Relaxed structures from a DFT study of Ti on Si's site next to interstitial H in Si3N4 (P63/m)

They can include metastable forms, forms that only their symmetry keeps from distorting, and reference structures, such as a clean host or a free molecule. Many lattices were held, and may come from another functional. Learned potentials proposed many of the starting structures, and made any amorphous part.

A supercell with the defect (1 H, 96 N, 71 Si and 1 Ti atoms, net moment 1 μB), relaxed in HSE06:
169
Lattice="0 -13.173 0 11.4082 -6.5865 0 -3.8027 6.5865 11.6245" pbc="T T T"
N 8.656 -15.373 0.719
Si 5.486 -14.742 0.722
Si 10.041 -14.332 0.716
Ti 2.754 -14.086 0.726
N 5.062 -13.015 0.724
N 1.384 -11.217 0.728
N 8.988 -11.197 0.719
Si -0.199 -10.504 0.726
Si 7.389 -10.521 0.723
N 0.011 -8.785 0.724
N 7.6 -8.807 0.73
N 4.823 -8.734 0.733
Si 1.596 -8.102 0.73
Si 9.182 -8.131 0.728
Si 6.238 -7.744 0.738
N 1.409 -6.377 0.728
N 9.047 -6.399 0.727
N 5.202 -4.747 0.733
Si 3.654 -3.983 0.73
N 4.014 -2.352 0.724
N 0.871 -2.021 0.728
H 0.446 -1.084 0.728
N 10.404 -17.59 2.186
Si 7.856 -15.865 2.18
N 6.308 -15.103 2.197
N 9.998 -13.374 2.161
Si 5.145 -12.023 2.185
Si 9.821 -11.652 2.167
Si 2.21 -11.594 2.235
N 6.583 -11.039 2.166
N 3.809 -10.939 2.182
Si 4.021 -9.235 2.183
N 10.017 -8.564 2.197
N 2.432 -8.542 2.181
N 6.242 -6.815 2.2
Si 1.394 -5.433 2.181
Si 9.005 -5.445 2.185
Si 6.04 -5.099 2.19
N 0.013 -4.387 2.167
N 2.789 -4.411 2.176
N 7.624 -4.405 2.179
Si 0.185 -2.683 2.234
N 2.395 -13.262 2.414
N 8.653 -15.37 3.632
Si 5.406 -14.688 3.627
Si 10.028 -14.318 3.613
N 5.212 -12.965 3.636
N 8.985 -11.202 3.616
Si -0.221 -10.473 3.649
Si 7.39 -10.52 3.623
N -0.004 -8.762 3.623
N 4.824 -8.754 3.639
N 7.604 -8.804 3.642
Si 1.592 -8.104 3.636
Si 6.236 -7.754 3.648
N 1.409 -6.377 3.632
N 9.022 -6.389 3.642
N 5.183 -4.62 3.624
Si 3.598 -3.902 3.628
N 3.807 -2.185 3.645
N 1.375 -11.116 3.681
Si 9.187 -8.115 3.652
N 1.019 -2.182 3.663
Si 2.419 -1.137 3.715
Si 5.178 -12.02 5.087
Si 2.203 -11.644 5.111
N 3.8 -10.977 5.092
N 6.584 -11.003 5.079
Si 4.012 -9.262 5.086
N 2.433 -8.545 5.086
N -1.42 -6.784 5.054
N 6.202 -6.793 5.09
Si 1.384 -5.429 5.084
Si 8.987 -5.433 5.091
Si -1.594 -5.062 5.073
Si 6.013 -5.068 5.083
N -0.001 -4.393 5.086
N 2.787 -4.408 5.081
N 7.604 -4.397 5.079
Si 0.209 -2.679 5.113
Si 7.82 -2.683 5.073
N -1.376 -1.973 5.1
N 6.237 -1.97 5.08
N -1.024 2.18 5.097
N 2.374 -0.198 5.164
N 8.626 -15.359 6.519
N 5.214 -12.971 6.537
N 8.977 -11.188 6.516
Si -0.213 -10.493 6.549
Si 7.391 -10.494 6.529
N -0.001 -8.777 6.523
N 4.825 -8.765 6.534
N 7.604 -8.778 6.543
Si 1.593 -8.104 6.536
Si -1.386 -7.741 6.492
Si 6.223 -7.74 6.54
N 1.409 -6.379 6.534
N 9.018 -6.379 6.545
N 5.176 -4.615 6.534
Si 3.59 -3.911 6.538
N 3.8 -2.196 6.549
Si 5.393 -1.523 6.53
N 1.372 -11.192 6.567
Si 9.197 -8.105 6.55
N 1.02 -2.186 6.564
Si 2.417 -1.156 6.584
N -1.431 -6.784 7.913
Si 5.184 -12.021 7.988
N 3.803 -10.981 7.996
N 6.58 -10.993 7.981
Si 4.019 -9.265 7.985
N 2.437 -8.552 7.987
N 6.189 -6.786 7.986
Si 1.375 -5.434 7.986
Si -1.602 -5.058 7.971
Si 6.013 -5.063 7.984
N -0.004 -4.393 7.994
N 2.784 -4.421 7.99
N 7.605 -4.393 7.986
Si 0.206 -2.679 8.009
Si 7.816 -2.679 7.967
N -1.371 -1.959 8
N 6.229 -1.977 7.98
N 2.398 -0.205 8.025
Si -2.417 1.158 7.996
Si 2.21 1.521 8.011
N -1.017 2.181 8.005
Si 7.383 -10.472 9.429
N 0.005 -8.771 9.429
N 4.85 -8.78 9.428
N 7.601 -8.761 9.447
Si 1.605 -8.101 9.441
Si -1.383 -7.723 9.362
Si 6.226 -7.73 9.436
N 1.409 -6.379 9.436
N 5.183 -4.62 9.443
N -2.429 -4.529 9.401
Si 3.587 -3.936 9.447
N 3.801 -2.22 9.445
Si -2.212 -1.517 9.448
Si 5.383 -1.53 9.427
N -2.394 0.21 9.447
N 5.22 0.196 9.438
N -2.784 4.405 9.417
N 1.021 -2.171 9.454
Si 2.432 -1.169 9.457
N 1.382 1.97 9.469
Si -0.204 2.685 9.457
N -1.408 -6.676 10.664
Si -1.593 -5.007 10.846
Si 7.791 -2.682 10.845
Si 5.202 -12.031 10.895
N 3.822 -10.991 10.897
N 6.601 -11.003 10.892
Si 4.054 -9.277 10.882
N 2.506 -8.515 10.871
N 6.196 -6.788 10.893
Si 1.343 -5.437 10.889
Si 6.018 -5.066 10.894
N 2.781 -4.454 10.905
N 0.005 -4.353 10.902
N 7.618 -4.387 10.906
Si 0.217 -2.649 10.908
N -1.372 -1.956 10.902
N 6.214 -1.978 10.883
N 2.439 -0.229 10.901
Si -2.409 1.153 10.899
Si 2.238 1.489 10.9
N -1.015 2.176 10.908
